Relaxed crystal structures

DyAg3Te3 (R-3), relaxed in r2SCAN+rVV10:
{"group": "R-3", "cell": {"a": 7.729, "c": 21.981}, "sites": [["Ag", "18f", 0.0059, 0.3618, 0.3694], ["Dy", "6c", 0, 0, 0.1679], ["Te", "18f", 0.0008, 0.3196, 0.5733]]}

Dy(OH)3 (P63/m), relaxed in r2SCAN+rVV10:
{"group": "P6_3/m", "cell": {"a": 6.22, "c": 3.519}, "sites": [["Dy", "2c", "1/3", "2/3", 0.25], ["O", "6h", 0.3939, 0.3104, 0.25], ["H", "6h", 0.2744, 0.1354, 0.25]]}

DyH2Cl (P-3m1), relaxed in r2SCAN+rVV10:
{"group": "P-3m1", "cell": {"a": 3.68, "c": 9.741}, "sites": [["Dy", "2d", "1/3", "2/3", 0.1648], ["H", "2d", "1/3", "2/3", 0.9391], ["H", "2c", 0, 0, 0.1422], ["Cl", "2d", "1/3", "2/3", 0.6541]]}

Dy6H8O3Cl4 (P3m1), relaxed in r2SCAN+rVV10:
{"group": "P3m1", "cell": {"a": 3.712, "c": 25.223}, "sites": [["Dy", "1b", "1/3", "2/3", 0.0639], ["Dy", "1c", "2/3", "1/3", 0.9323], ["Dy", "1a", 0, 0, 0.1809], ["Dy", "1a", 0, 0, 0.8153], ["Dy", "1b", "1/3", "2/3", 0.4392], ["Dy", "1a", 0, 0, 0.5562], ["H", "1c", "2/3", "1/3", 0.0238], ["H", "1b", "1/3", "2/3", 0.9729], ["H", "1b", "1/3", "2/3", 0.1481], ["H", "1c", "2/3", "1/3", 0.8485], ["H", "1c", "2/3", "1/3", 0.1682], ["H", "1b", "1/3", "2/3", 0.8285], ["H", "1b", "1/3", "2/3", 0.5228], ["H", "1c", "2/3", "1/3", 0.5434], ["O", "1a", 0, 0, 0.0883], ["O", "1a", 0, 0, 0.9083], ["O", "1a", 0, 0, 0.4647], ["Cl", "1b", "1/3", "2/3", 0.2519], ["Cl", "1c", "2/3", "1/3", 0.7448], ["Cl", "1c", "2/3", "1/3", 0.37], ["Cl", "1b", "1/3", "2/3", 0.6271]]}

Dy2CdO2(BH4)2Br2 (P-3), relaxed in r2SCAN+rVV10:
{"group": "P-3", "cell": {"a": 3.937, "c": 15.67}, "sites": [["Dy", "2d", "1/3", "2/3", 0.0871], ["O", "2d", "1/3", "2/3", 0.9461], ["B", "2c", 0, 0, 0.1958], ["H", "2c", 0, 0, 0.1169], ["H", "6g", 0.2586, 0.317, 0.2192], ["Br", "2d", "1/3", "2/3", 0.6014], ["Cd", "1b", 0, 0, 0.5]]}

Dy3CdO2(BH4)2Br4F (P3), relaxed in r2SCAN+rVV10:
{"group": "P3", "cell": {"a": 3.939, "c": 22.681}, "sites": [["Dy", "1b", "1/3", "2/3", 0.0602], ["Dy", "1c", "2/3", "1/3", 0.9399], ["Dy", "1a", 0, 0, 0.6402], ["Cd", "1b", "1/3", "2/3", 0.3451], ["O", "1b", "1/3", "2/3", 0.9628], ["O", "1c", "2/3", "1/3", 0.0373], ["B", "1a", 0, 0, 0.1353], ["B", "1a", 0, 0, 0.8649], ["H", "1a", 0, 0, 0.0807], ["H", "1a", 0, 0, 0.9194], ["H", "3d", 0.258, 0.317, 0.1514], ["H", "3d", 0.7423, 0.6829, 0.8487], ["F", "1c", "2/3", "1/3", 0.6402], ["Br", "1c", "2/3", "1/3", 0.2751], ["Br", "1a", 0, 0, 0.4151], ["Br", "1b", "1/3", "2/3", 0.5552], ["Br", "1b", "1/3", "2/3", 0.7251]]}

Dy3CdO2(BH4)2Br3F2 (P3), relaxed in r2SCAN+rVV10:
{"group": "P3", "cell": {"a": 3.9, "c": 21.057}, "sites": [["Dy", "1b", "1/3", "2/3", 0.0645], ["Dy", "1c", "2/3", "1/3", 0.9338], ["Dy", "1a", 0, 0, 0.6071], ["Cd", "1b", "1/3", "2/3", 0.3725], ["O", "1b", "1/3", "2/3", 0.9599], ["O", "1c", "2/3", "1/3", 0.0402], ["B", "1a", 0, 0, 0.1479], ["B", "1a", 0, 0, 0.8534], ["H", "1a", 0, 0, 0.0893], ["H", "1a", 0, 0, 0.9122], ["H", "3d", 0.2659, 0.3177, 0.165], ["H", "3d", 0.733, 0.6831, 0.8362], ["F", "1c", "2/3", "1/3", 0.6017], ["F", "1b", "1/3", "2/3", 0.5591], ["Br", "1c", "2/3", "1/3", 0.2975], ["Br", "1a", 0, 0, 0.4491], ["Br", "1b", "1/3", "2/3", 0.7026]]}

Dy3CdO2(BH4)2Br4F (P3), relaxed in r2SCAN:
{"group": "P3", "cell": {"a": 3.95, "c": 23.495}, "sites": [["Dy", "1b", "1/3", "2/3", 0.0592], ["Dy", "1c", "2/3", "1/3", 0.9426], ["Dy", "1c", "2/3", "1/3", 0.6309], ["Cd", "1b", "1/3", "2/3", 0.3457], ["O", "1b", "1/3", "2/3", 0.9654], ["O", "1c", "2/3", "1/3", 0.0367], ["B", "1a", 0, 0, 0.1319], ["B", "1b", "1/3", "2/3", 0.5561], ["H", "1a", 0, 0, 0.0793], ["H", "1b", "1/3", "2/3", 0.6079], ["H", "3d", 0.2568, 0.3158, 0.1475], ["H", "3d", 0.5005, 0.0012, 0.5403], ["F", "1a", 0, 0, 0.6266], ["Br", "1a", 0, 0, 0.8632], ["Br", "1c", "2/3", "1/3", 0.278], ["Br", "1a", 0, 0, 0.4134], ["Br", "1b", "1/3", "2/3", 0.7163]]}
